Relaxed structures from a DFT study of Ta on Ge's site in Ge (Fd-3m)

They can include metastable forms and reference structures, such as a clean host or a free molecule. Learned potentials proposed many of the starting structures, and made any amorphous part.

A periodic cell (Ge255Ta, net moment 1 μB), relaxed in HSE06:
256
Lattice="-11.372 11.372 11.372 11.372 -11.372 11.372 11.372 11.372 -11.372" pbc="T T T"
Ge 12.786 9.952 -9.944
Ge 9.909 12.752 -9.891
Ge 8.531 8.529 -8.525
Ge 11.366 11.348 -8.492
Ge 8.507 14.211 -8.493
Ge 7.107 7.107 -7.107
Ge 12.793 7.107 -7.105
Ge 9.948 9.93 -7.078
Ge 7.089 12.791 -7.08
Ge 8.529 5.685 -5.686
Ge 14.215 5.685 -5.686
Ge 5.685 8.529 -5.685
Ge 11.374 8.515 -5.669
Ge 8.527 11.369 -5.675
Ge 5.673 14.217 -5.67
Ge 12.793 4.264 -4.264
Ge 4.263 7.107 -4.265
Ge 9.949 7.098 -4.254
Ge 7.104 9.947 -4.258
Ge 4.256 12.792 -4.255
Ge 8.527 2.843 -2.844
Ge 14.216 2.843 -2.844
Ge 5.684 5.684 -2.844
Ge 11.372 5.68 -2.837
Ge 8.528 8.526 -2.839
Ge 5.683 11.371 -2.839
Ge 2.837 14.216 -2.838
Ge 7.105 1.422 -1.423
Ge 12.795 1.425 -1.419
Ge 18.481 1.428 -1.427
Ge 4.262 4.258 -1.427
Ge 9.949 4.262 -1.419
Ge 15.638 4.264 -1.423
Ge 7.105 7.105 -1.42
Ge 12.794 7.105 -1.42
Ge 4.262 9.949 -1.421
Ge 9.95 9.949 -1.42
Ge 1.419 12.792 -1.42
Ge 7.106 12.793 -1.42
Ge 4.262 15.637 -1.42
Ge 1.42 18.481 -1.423
Ge 8.527 0.002 0
Ge 14.217 0.002 0.001
Ta 0 2.843 0
Ge 5.684 2.843 0
Ge 11.372 2.843 0
Ge 17.059 2.843 0
Ge 2.853 5.697 -0.008
Ge 8.527 5.684 0.001
Ge 14.217 5.684 0
Ge 0 8.528 0
Ge 5.688 8.532 -0.001
Ge 11.372 8.527 0
Ge 2.841 11.37 0.001
Ge 8.529 11.372 -0.001
Ge 0 14.215 0
Ge 5.684 14.215 0
Ge 2.841 17.06 0
Ge 0 19.903 0
Ge 7.106 -1.419 1.421
Ge 12.794 -1.419 1.42
Ge 4.263 1.428 1.427
Ge 9.949 1.424 1.419
Ge 15.638 1.422 1.423
Ge 7.105 4.264 1.423
Ge 12.795 4.262 1.419
Ge 18.481 4.258 1.427
Ge -1.415 7.106 1.428
Ge 4.27 7.114 1.425
Ge 9.95 7.105 1.42
Ge 1.42 9.949 1.423
Ge 7.108 9.952 1.421
Ge -1.419 12.792 1.42
Ge 4.262 12.793 1.42
Ge 1.419 15.638 1.42
Ge -1.421 18.481 1.423
Ge 1.462 4.307 1.481
Ge 2.841 -2.842 2.844
Ge 8.528 -2.84 2.839
Ge 14.216 -2.841 2.84
Ge 5.684 0.002 2.844
Ge 11.372 0.006 2.838
Ge 17.059 0.002 2.846
Ge 8.527 2.843 2.844
Ge 14.216 2.843 2.844
Ge 5.685 5.684 2.846
Ge 11.371 5.68 2.838
Ge -2.842 8.528 2.844
Ge 2.841 8.529 2.847
Ge 8.528 8.527 2.84
Ge -0.001 11.371 2.844
Ge 5.684 11.371 2.84
Ge -2.838 14.216 2.838
Ge 2.837 14.214 2.838
Ge 0 17.059 2.844
Ge 2.865 2.847 2.879
Ge 0.005 5.71 2.88
Ge 4.263 -1.42 4.265
Ge 9.949 -1.412 4.255
Ge 15.636 -1.422 4.265
Ge 1.423 1.419 4.276
Ge 7.107 1.422 4.267
Ge 12.793 1.423 4.264
Ge -1.423 4.267 4.276
Ge 4.283 4.267 4.292
Ge 9.95 4.264 4.264
Ge 15.636 4.264 4.267
Ge -4.264 7.107 4.265
Ge 1.424 7.128 4.294
Ge 7.107 7.108 4.265
Ge 12.795 7.098 4.254
Ge 9.949 9.948 4.259
Ge -1.422 9.951 4.267
Ge 4.265 9.951 4.265
Ge -4.256 12.792 4.255
Ge 1.42 12.794 4.264
Ge 7.105 12.793 4.259
Ge -1.421 15.637 4.264
Ge 4.256 15.638 4.255
Ge 5.685 -2.842 5.685
Ge 11.374 -2.829 5.669
Ge 2.845 -0.002 5.693
Ge 8.529 0.001 5.686
Ge 14.215 0.001 5.686
Ge 0 2.843 5.693
Ge 5.698 2.841 5.702
Ge 11.372 2.843 5.686
Ge -2.845 5.688 5.693
Ge 2.845 5.689 5.697
Ge 8.529 5.685 5.686
Ge 14.214 5.686 5.686
Ge -5.686 8.529 5.685
Ge -0.003 8.543 5.703
Ge 5.686 8.53 5.687
Ge 11.369 8.515 5.669
Ge -2.843 11.373 5.686
Ge 2.842 11.373 5.686
Ge 8.527 11.37 5.679
Ge 0 14.215 5.686
Ge 5.673 14.213 5.67
Ge 4.264 -4.264 7.107
Ge 9.948 -4.244 7.079
Ge 1.422 -1.424 7.113
Ge 7.107 -1.421 7.107
Ge 12.793 -1.421 7.105
Ge -1.422 1.421 7.113
Ge 4.267 1.421 7.113
Ge 9.951 1.422 7.108
Ge -4.267 4.266 7.113
Ge 1.422 4.265 7.113
Ge 7.116 4.266 7.117
Ge 12.792 4.265 7.108
Ge -7.107 7.107 7.107
Ge -1.423 7.11 7.113
Ge 4.267 7.111 7.114
Ge 9.95 7.107 7.105
Ge 12.796 9.93 7.078
Ge -4.265 9.95 7.107
Ge 1.423 9.96 7.118
Ge 7.108 9.952 7.107
Ge -1.422 12.795 7.108
Ge 4.265 12.794 7.106
Ge 9.949 12.791 7.096
Ge -4.265 15.636 7.105
Ge 7.089 15.639 7.08
Ge 5.687 -5.688 8.526
Ge 11.366 -5.662 8.493
Ge 2.844 -2.845 8.532
Ge 8.531 -2.843 8.525
Ge 14.213 -2.844 8.528
Ge 0 -0.001 8.532
Ge 5.688 -0.001 8.532
Ge 11.372 -0.001 8.528
Ge -2.844 2.843 8.532
Ge 2.844 2.843 8.532
Ge 8.534 2.842 8.534
Ge -5.688 5.687 8.532
Ge -0.001 5.688 8.532
Ge 5.688 5.687 8.533
Ge 11.371 5.687 8.528
Ge -2.844 8.531 8.532
Ge 2.844 8.532 8.533
Ge 8.53 8.53 8.528
Ge 14.213 8.529 8.525
Ge 11.378 11.349 8.493
Ge -5.687 11.374 8.526
Ge -0.001 11.378 8.535
Ge 5.688 11.374 8.528
Ge 8.507 14.219 8.493
Ge 9.909 -7.066 9.891
Ge 7.101 -4.258 9.948
Ge 12.786 -4.266 9.944
Ge 9.951 -1.423 9.949
Ge -7.102 9.944 9.948
Ge 9.957 9.952 9.944
Ge 4.263 -1.42 9.951
Ge 1.421 1.421 9.952
Ge 7.11 1.421 9.952
Ge -1.422 4.265 9.952
Ge 4.266 4.265 9.952
Ge 9.953 4.266 9.952
Ge -4.264 7.106 9.951
Ge 1.422 7.109 9.952
Ge 7.11 7.109 9.951
Ge -1.422 9.953 9.952
Ge 4.266 9.953 9.952
Ge 8.518 -5.675 11.38
Ge 5.683 -2.84 11.374
Ge 2.842 0.001 11.373
Ge 8.531 -0.002 11.372
Ge 0 2.843 11.372
Ge 5.688 2.843 11.372
Ge -2.843 5.686 11.373
Ge 2.842 5.686 11.372
Ge 8.531 5.688 11.373
Ge -5.684 8.526 11.374
Ge 0 8.531 11.372
Ge 5.683 8.526 11.371
Ge -8.518 11.361 11.38
Ge 8.518 11.361 11.364
Ge 4.266 -4.267 12.793
Ge 1.422 -1.423 12.792
Ge 7.11 -1.423 12.793
Ge -1.422 1.421 12.793
Ge 4.266 1.422 12.792
Ge -4.266 4.265 12.792
Ge 1.421 4.265 12.793
Ge 7.11 4.265 12.792
Ge -7.11 7.109 12.793
Ge -1.422 7.109 12.792
Ge 4.263 7.106 12.793
Ge 7.101 9.944 12.797
Ge 5.688 -5.688 14.216
Ge 2.844 -2.846 14.211
Ge -0.001 -0.001 14.212
Ge 5.688 -0.001 14.212
Ge -2.844 2.843 14.212
Ge 2.844 2.843 14.212
Ge -5.689 5.687 14.212
Ge 0 5.688 14.212
Ge 5.688 5.687 14.212
Ge 4.267 -1.425 15.63
Ge 1.422 1.421 15.631
Ge -1.422 4.265 15.631
Ge 4.267 4.266 15.631
Ge -4.268 7.111 15.63
Ge 1.422 7.11 15.631
Ge 2.845 -0.003 17.047
Ge 5.698 2.845 17.042
Ge -2.846 5.689 17.047
Ge 0 2.843 17.051
Ge 2.845 5.688 17.052
Ge 4.283 1.419 18.452
Ge 1.423 4.267 18.468
Ge 2.865 2.839 19.866
Ge 1.463 1.38 21.264

A periodic cell (Ge255Ta, charge -1, net moment 2 μB), relaxed in HSE06:
256
Lattice="-11.372 11.372 11.372 11.372 -11.372 11.372 11.372 11.372 -11.372" pbc="T T T"
Ge 12.794 7.108 -7.107
Ge 9.95 9.941 -7.117
Ge 7.106 12.793 -7.107
Ge 8.529 5.686 -5.686
Ge 14.2 5.685 -5.672
Ge 5.687 8.529 -5.685
Ge 11.372 8.527 -5.687
Ge 8.529 11.358 -5.701
Ge 5.689 14.218 -5.682
Ge 7.108 4.264 -4.264
Ge 12.784 4.265 -4.255
Ge 4.274 7.107 -4.255
Ge 9.949 7.108 -4.264
Ge 7.106 9.951 -4.265
Ge 4.266 12.795 -4.263
Ge 9.947 12.773 -4.285
Ge 8.544 14.195 -2.863
Ge 5.665 17.074 -2.864
Ge 2.841 2.845 -2.843
Ge 14.213 2.843 -2.842
Ge 5.692 5.686 -2.837
Ge 11.365 5.686 -2.837
Ge 2.844 8.529 -2.842
Ge 8.529 8.532 -2.843
Ge 5.689 11.376 -2.84
Ge 2.846 14.218 -2.84
Ge 12.793 1.421 -1.422
Ge 18.48 1.422 -1.422
Ge 4.265 4.264 -1.421
Ge 9.947 4.262 -1.419
Ge 15.637 4.266 -1.422
Ge 7.11 7.11 -1.419
Ge 12.792 7.108 -1.421
Ge 4.264 9.951 -1.422
Ge 9.949 9.955 -1.421
Ge 1.422 12.793 -1.422
Ge 7.107 12.801 -1.422
Ge 4.271 15.636 -1.422
Ge 1.425 18.479 -1.421
Ge 2.828 0.014 -0.001
Ge 14.229 0.014 0
Ge 19.901 0 0
Ge 5.686 2.84 -0.001
Ge 11.371 2.84 0
Ge 17.064 2.849 -0.001
Ge 2.843 5.686 0
Ge 8.529 5.686 0
Ge 14.215 5.686 0
Ge 5.686 8.532 0
Ge 11.371 8.532 -0.001
Ge 2.828 11.357 0
Ge 8.529 11.379 0
Ge 0.002 14.215 0
Ge 5.665 14.194 0.015
Ge 2.849 17.058 0
Ge 0.002 19.9 -0.001
Ge 1.422 -1.421 1.422
Ge 12.814 -1.401 1.418
Ge 18.478 -1.422 1.42
Ge -1.423 1.422 1.422
Ge 4.264 1.421 1.422
Ge 9.949 1.417 1.421
Ge 15.646 1.431 1.421
Ge 1.42 4.266 1.422
Ge 7.11 4.262 1.419
Ge 12.792 4.264 1.42
Ge -1.425 7.105 1.423
Ge 4.265 7.108 1.42
Ge 9.947 7.11 1.419
Ge 1.411 9.941 1.421
Ge 7.108 9.955 1.421
Ge -1.421 12.794 1.42
Ge 4.243 12.773 1.418
Ge 1.425 15.637 1.421
Ge -1.42 18.477 1.419
Ge 7.067 15.596 1.461
Ge 14.215 -2.841 2.845
Ge 0 -0.001 2.841
Ge 5.689 -0.004 2.839
Ge 11.374 0 2.845
Ge 17.059 0.001 2.843
Ge -2.843 2.843 2.845
Ge 2.844 2.843 2.841
Ge 8.529 2.84 2.842
Ge 14.216 2.845 2.843
Ge -0.001 5.685 2.846
Ge 5.692 5.686 2.837
Ge 11.365 5.686 2.837
Ge -2.844 8.528 2.845
Ge 2.841 8.527 2.843
Ge 8.528 8.532 2.842
Ge -0.002 11.371 2.843
Ge 5.683 11.372 2.845
Ge 2.842 14.213 2.845
Ge 0.002 17.057 2.842
Ge 8.544 -2.822 2.864
Ge 8.513 14.195 2.863
Ge 5.665 17.042 2.863
Ge 12.814 -4.268 4.285
Ge 18.478 -4.266 4.263
Ge 4.266 -1.423 4.263
Ge 9.947 -1.401 4.285
Ge 15.637 -1.421 4.265
Ge 1.422 1.421 4.263
Ge 7.106 1.421 4.265
Ge 12.794 1.423 4.265
Ge -1.423 4.265 4.269
Ge 4.274 4.265 4.255
Ge 9.949 4.264 4.263
Ge 15.636 4.264 4.265
Ge -4.264 7.107 4.268
Ge 1.421 7.108 4.265
Ge 7.108 7.108 4.263
Ge 12.784 7.107 4.255
Ge 4.263 9.949 4.265
Ge -1.421 9.951 4.265
Ge 9.951 9.951 4.265
Ge 1.42 12.793 4.265
Ge 7.11 12.773 4.285
Ge -1.421 15.638 4.263
Ge 4.243 15.639 4.285
Ge 14.229 -5.685 5.7
Ge 5.689 -2.846 5.682
Ge 11.374 -2.841 5.686
Ge 2.844 -0.002 5.684
Ge 8.529 0.015 5.7
Ge 14.216 0.002 5.688
Ge 0.002 2.841 5.685
Ge 5.687 2.843 5.685
Ge 11.372 2.845 5.687
Ge -2.843 5.686 5.693
Ge 2.857 5.685 5.671
Ge 8.529 5.686 5.686
Ge 14.2 5.687 5.671
Ge -0.004 8.526 5.69
Ge 5.685 8.527 5.687
Ge 11.37 8.529 5.685
Ge -2.844 11.387 5.671
Ge 2.841 11.37 5.688
Ge 8.528 11.357 5.7
Ge -5.687 14.217 5.685
Ge -0.002 14.215 5.687
Ge 5.683 14.213 5.686
Ge 12.793 -7.108 7.106
Ge 4.264 -4.264 7.106
Ge 9.949 -4.265 7.103
Ge 1.422 -1.423 7.107
Ge 7.106 -1.421 7.106
Ge 12.794 -1.421 7.109
Ge 4.265 1.421 7.107
Ge 9.95 1.431 7.117
Ge -4.265 4.264 7.115
Ge 1.442 4.267 7.087
Ge 7.106 4.266 7.108
Ge 12.794 4.264 7.107
Ge -1.422 7.108 7.115
Ge 4.263 7.108 7.107
Ge 9.951 7.106 7.108
Ge 15.615 7.104 7.087
Ge 1.419 9.949 7.109
Ge 7.107 9.941 7.117
Ge -4.262 9.971 7.086
Ge -7.109 12.795 7.107
Ge -1.421 12.793 7.107
Ge 4.263 12.793 7.109
Ge 5.686 -5.687 8.526
Ge 11.371 -5.685 8.526
Ge 2.844 -2.845 8.529
Ge 8.529 -2.844 8.526
Ge 0.002 0 8.527
Ge 5.687 -0.001 8.529
Ge 11.372 0.001 8.53
Ge 2.843 2.841 8.527
Ge 8.528 2.849 8.535
Ge 0.02 5.67 8.508
Ge 5.683 5.685 8.529
Ge 11.374 5.687 8.529
Ge -2.859 8.55 8.508
Ge 2.839 8.526 8.532
Ge 8.529 8.523 8.535
Ge -5.689 11.372 8.527
Ge -0.004 11.368 8.532
Ge 5.685 11.371 8.53
Ge -2.844 14.212 8.529
Ge 9.947 -7.105 9.948
Ge 7.11 -4.267 9.948
Ge 12.792 -4.266 9.95
Ge 9.949 -1.422 9.95
Ge -1.382 4.225 9.911
Ge -4.305 7.147 9.91
Ge 4.263 9.951 9.95
Ge 12.784 -9.941 9.95
Ge 4.274 -1.431 9.95
Ge 1.442 1.401 9.953
Ge 7.106 1.422 9.951
Ge 4.26 4.265 9.951
Ge 9.952 4.267 9.953
Ge 1.414 7.107 9.95
Ge 7.105 7.105 9.953
Ge -1.422 9.943 9.95
Ge 9.951 9.95 9.951
Ge -7.129 9.971 9.953
Ge -4.264 12.789 9.951
Ge 11.365 -8.523 11.372
Ge 8.529 -5.686 11.372
Ge 5.692 -2.849 11.372
Ge 11.365 -2.849 11.371
Ge 2.857 -0.015 11.371
Ge 8.529 0 11.372
Ge 0.02 2.822 11.356
Ge 5.683 2.843 11.371
Ta -2.844 5.686 11.372
Ge 2.836 5.686 11.372
Ge 8.529 5.686 11.372
Ge -5.707 8.549 11.356
Ge 0.02 8.549 11.387
Ge 5.683 8.528 11.372
Ge -2.843 11.365 11.372
Ge 7.11 -7.105 12.795
Ge 4.265 -4.266 12.794
Ge 1.421 -1.421 12.794
Ge 7.108 -1.422 12.794
Ge -1.422 1.429 12.793
Ge 4.263 1.421 12.794
Ge 1.414 4.264 12.793
Ge 7.105 4.267 12.791
Ge -7.101 7.108 12.793
Ge -1.382 7.147 12.833
Ge 4.26 7.107 12.793
Ge -4.265 9.943 12.793
Ge 5.686 -5.685 14.217
Ge 2.841 -2.843 14.213
Ge -0.004 0.004 14.211
Ge 5.685 0.001 14.213
Ge 2.839 2.846 14.212
Ge 8.529 2.849 14.209
Ge 0.02 5.701 14.235
Ge 5.683 5.687 14.214
Ge -8.526 8.526 14.211
Ge 8.528 8.523 14.209
Ge 4.263 -1.421 15.635
Ge 1.419 1.423 15.635
Ge 7.107 1.431 15.627
Ge -1.422 4.264 15.629
Ge 4.263 4.264 15.637
Ge -4.265 7.108 15.629
Ge 5.683 -2.841 17.057
Ge 2.841 0.002 17.056
Ge -0.004 2.846 17.054
Ge -2.843 5.686 17.051
Ge 1.42 -1.421 18.479
Ge -1.421 1.421 18.478
Ge -4.264 4.265 18.475
Ge 2.842 -2.841 19.899
Ge -0.002 0.001 19.901
Ge -2.844 2.843 19.898

A periodic cell (Ge255Ta, net moment 1 μB), relaxed in r2SCAN:
256
Lattice="-11.352 11.352 11.352 11.352 -11.352 11.352 11.352 11.352 -11.352" pbc="T T T"
Ge 9.886 12.74 -9.881
Ge 8.515 8.518 -8.512
Ge 11.349 11.339 -8.485
Ge 8.482 14.181 -8.476
Ge 7.095 7.096 -7.095
Ge 12.769 7.097 -7.095
Ge 9.93 9.922 -7.072
Ge 7.067 12.769 -7.063
Ge 8.515 5.677 -5.677
Ge 14.187 5.677 -5.678
Ge 5.674 8.513 -5.675
Ge 11.354 8.506 -5.664
Ge 8.509 11.351 -5.666
Ge 5.657 14.193 -5.656
Ge 12.77 4.257 -4.258
Ge 4.256 7.093 -4.257
Ge 9.932 7.089 -4.25
Ge 7.091 9.93 -4.251
Ge 7.091 15.61 -4.251
Ge 4.245 12.769 -4.245
Ge 8.514 2.838 -2.84
Ge 14.189 2.838 -2.84
Ge 5.677 5.675 -2.84
Ge 11.352 5.672 -2.835
Ge 17.023 5.674 -2.843
Ge 2.835 8.51 -2.837
Ge 8.514 8.513 -2.835
Ge 5.672 11.351 -2.834
Ge 2.83 14.191 -2.831
Ge 8.511 14.19 -2.835
Ge 7.095 1.42 -1.42
Ge 12.771 1.421 -1.418
Ge 18.442 1.426 -1.427
Ge 4.26 4.25 -1.427
Ge 9.932 4.255 -1.418
Ge 15.607 4.256 -1.42
Ge 7.095 7.093 -1.418
Ge 12.77 7.093 -1.418
Ge 4.254 9.93 -1.418
Ge 9.933 9.933 -1.418
Ge 1.415 12.769 -1.416
Ge 7.092 12.771 -1.417
Ge 4.253 15.61 -1.417
Ge 1.418 18.451 -1.42
Ge 2.855 -0.008 0.006
Ge 8.513 0.002 0
Ge 14.189 0.002 0.001
Ta 0 2.838 0
Ge 5.677 2.838 0
Ge 11.351 2.838 0
Ge 17.026 2.838 0
Ge 2.855 5.684 -0.005
Ge 8.513 5.674 0.001
Ge 14.189 5.674 0
Ge -0.001 8.509 0
Ge 5.68 8.517 -0.002
Ge 11.351 8.513 0
Ge 2.835 11.349 0.001
Ge 8.514 11.353 0
Ge -0.001 14.19 0
Ge 5.673 14.19 0
Ge 2.835 17.031 0
Ge -0.001 19.871 0
Ge 1.413 -1.413 1.421
Ge 7.095 -1.417 1.419
Ge 12.77 -1.417 1.418
Ge 18.435 -1.424 1.423
Ge 4.26 1.426 1.427
Ge 9.932 1.421 1.418
Ge 15.607 1.42 1.421
Ge 7.095 4.256 1.421
Ge 12.771 4.255 1.418
Ge 18.443 4.25 1.427
Ge -1.415 7.089 1.421
Ge 4.268 7.1 1.423
Ge 9.933 7.093 1.418
Ge 15.607 7.093 1.419
Ge 1.418 9.929 1.42
Ge 7.096 9.935 1.419
Ge -1.416 12.769 1.416
Ge 4.253 12.77 1.417
Ge 1.415 15.611 1.416
Ge 7.092 15.609 1.418
Ge -1.419 18.451 1.42
Ge 1.464 4.288 1.471
Ge 2.835 -2.834 2.837
Ge 8.514 -2.837 2.835
Ge 14.189 -2.837 2.836
Ge 5.677 0.001 2.84
Ge 11.352 0.004 2.835
Ge 17.023 0.002 2.844
Ge 8.514 2.838 2.84
Ge 14.189 2.838 2.84
Ge 5.68 5.674 2.844
Ge 11.351 5.672 2.835
Ge 17.026 5.675 2.84
Ge -2.836 8.51 2.837
Ge 2.836 8.51 2.84
Ge 8.514 8.513 2.836
Ge -0.001 11.349 2.838
Ge 5.673 11.35 2.835
Ge -2.831 14.191 2.831
Ge 2.83 14.189 2.831
Ge 8.511 14.19 2.836
Ge -0.001 17.031 2.838
Ge 5.672 17.029 2.834
Ge 2.869 2.847 2.877
Ge 0.002 5.689 2.867
Ge -4.246 12.769 4.245
Ge 4.245 15.611 4.245
Ge 4.256 -1.417 4.258
Ge 9.932 -1.413 4.251
Ge 15.605 -1.421 4.259
Ge 1.424 1.421 4.267
Ge 7.097 1.419 4.261
Ge 12.77 1.419 4.258
Ge -1.425 4.255 4.267
Ge 4.283 4.26 4.289
Ge 9.933 4.257 4.258
Ge 15.606 4.257 4.261
Ge -4.257 7.093 4.258
Ge 1.421 7.106 4.28
Ge 7.097 7.097 4.259
Ge 12.771 7.089 4.251
Ge -1.419 9.931 4.257
Ge 4.256 9.932 4.257
Ge 9.932 9.932 4.253
Ge 1.417 12.77 4.255
Ge 7.09 12.77 4.252
Ge -1.418 15.61 4.255
Ge 5.674 -2.837 5.675
Ge 11.353 -2.83 5.664
Ge 2.84 -0.001 5.682
Ge 8.515 -0.001 5.678
Ge 14.187 -0.001 5.678
Ge -0.001 2.838 5.682
Ge 5.693 2.835 5.696
Ge 11.351 2.838 5.678
Ge -2.841 5.677 5.682
Ge 2.842 5.677 5.686
Ge 8.515 5.677 5.678
Ge 14.187 5.677 5.678
Ge -5.676 8.513 5.675
Ge -0.003 8.522 5.688
Ge 5.676 8.515 5.677
Ge 11.349 8.506 5.664
Ge -2.836 11.351 5.674
Ge 2.835 11.351 5.675
Ge 8.511 11.351 5.671
Ge -5.659 14.193 5.656
Ge -0.001 14.19 5.675
Ge 5.657 14.187 5.657
Ge 4.253 -4.255 7.093
Ge 9.929 -4.246 7.073
Ge 1.419 -1.42 7.099
Ge 7.095 -1.42 7.095
Ge 12.769 -1.421 7.095
Ge -1.421 1.419 7.1
Ge 4.26 1.418 7.101
Ge 9.934 1.418 7.097
Ge 1.419 4.257 7.1
Ge 7.106 4.259 7.107
Ge 12.769 4.258 7.097
Ge -7.096 7.096 7.095
Ge -1.42 7.096 7.099
Ge 4.26 7.098 7.101
Ge 9.933 7.097 7.095
Ge -4.255 9.931 7.093
Ge 1.419 9.939 7.102
Ge 7.095 9.935 7.095
Ge 12.773 9.922 7.072
Ge -1.419 12.771 7.094
Ge 4.254 12.771 7.091
Ge 9.927 12.773 7.085
Ge -4.255 15.609 7.091
Ge 7.067 15.612 7.063
Ge 11.349 -5.663 8.486
Ge 2.837 -2.839 8.516
Ge 8.514 -2.841 8.512
Ge -0.001 0 8.516
Ge 5.678 -0.002 8.517
Ge 11.351 -0.003 8.515
Ge 2.839 2.838 8.517
Ge 8.52 2.838 8.521
Ge -5.679 5.678 8.517
Ge -0.001 5.676 8.516
Ge 5.679 5.677 8.518
Ge 11.351 5.679 8.515
Ge -2.838 8.515 8.516
Ge 2.837 8.515 8.517
Ge 8.516 8.518 8.515
Ge 11.354 11.339 8.485
Ge -5.672 11.354 8.509
Ge -0.001 11.356 8.517
Ge 5.674 11.353 8.512
Ge 8.482 14.199 8.476
Ge 9.886 -7.064 9.882
Ge 7.083 -4.252 9.929
Ge 12.765 -4.263 9.931
Ge 4.254 -1.417 9.934
Ge 9.933 -1.423 9.932
Ge 1.419 1.419 9.934
Ge 7.097 1.418 9.935
Ge -1.42 4.257 9.934
Ge 4.258 4.257 9.935
Ge 9.936 4.259 9.936
Ge -4.255 7.093 9.934
Ge 1.418 7.095 9.934
Ge 7.097 7.098 9.934
Ge -7.084 9.928 9.929
Ge -1.419 9.935 9.934
Ge 4.255 9.935 9.933
Ge 9.937 9.939 9.931
Ge 8.496 11.344 11.346
Ge 8.496 -5.668 11.358
Ge 5.671 -2.835 11.354
Ge 2.837 0.001 11.353
Ge 8.516 -0.003 11.352
Ge -0.001 2.838 11.352
Ge 5.678 2.838 11.352
Ge -2.838 5.675 11.353
Ge 2.837 5.675 11.352
Ge 8.516 5.679 11.353
Ge -5.672 8.511 11.354
Ge -0.001 8.515 11.352
Ge 5.67 8.511 11.35
Ge 1.418 -1.419 12.77
Ge 7.097 -1.422 12.77
Ge -1.42 1.419 12.77
Ge 4.258 1.419 12.77
Ge 1.419 4.257 12.77
Ge 7.097 4.258 12.769
Ge -7.098 7.098 12.77
Ge -1.419 7.095 12.77
Ge 4.254 7.093 12.771
Ge 2.837 -2.839 14.187
Ge -0.001 0 14.188
Ge 5.679 -0.001 14.186
Ge 2.839 2.838 14.188
Ge -0.001 5.676 14.188
Ge 5.678 5.678 14.187
Ge 4.26 -1.422 15.603
Ge 1.419 1.419 15.605
Ge -1.421 4.257 15.605
Ge 4.26 4.258 15.604
Ge -4.261 7.098 15.603
Ge 1.419 7.096 15.605
Ge 2.842 -0.001 17.018
Ge -0.001 2.838 17.022
Ge -2.843 5.677 17.018
Ge 2.84 5.677 17.023
Ge 4.284 1.416 18.415
Ge 1.424 4.255 18.437
Ge 2.869 2.828 19.828
Ge 2.836 -2.834 19.864
Ge 1.465 1.388 21.233
